Relaxed crystal structures

SmPdP (P63/mmc), relaxed in r2SCAN:
{"group": "P6_3/mmc", "cell": {"a": 4.184, "c": 7.759}, "sites": [["Sm", "2a", 0, 0, 0], ["Pd", "2c", "1/3", "2/3", 0.25], ["P", "2d", "1/3", "2/3", 0.75]]}

GaSiP (P3m1), relaxed in r2SCAN:
{"group": "P3m1", "cell": {"a": 3.85, "c": 9.452}, "sites": [["Si", "1a", 0, 0, 0], ["Si", "1b", "1/3", "2/3", 0.082], ["Ga", "1b", "1/3", "2/3", 0.3385], ["P", "1c", "2/3", "1/3", 0.4258], ["Ga", "1c", "2/3", "1/3", 0.673], ["P", "1a", 0, 0, 0.759]]}

MoSiP (P4/nmm), relaxed in r2SCAN:
{"group": "P4/nmm", "origin": 2, "cell": {"a": 3.366, "c": 7.542}, "sites": [["Si", "2a", 0.75, 0.25, 0], ["Mo", "2c", 0.25, 0.25, 0.2588], ["P", "2c", 0.25, 0.25, 0.606]]}
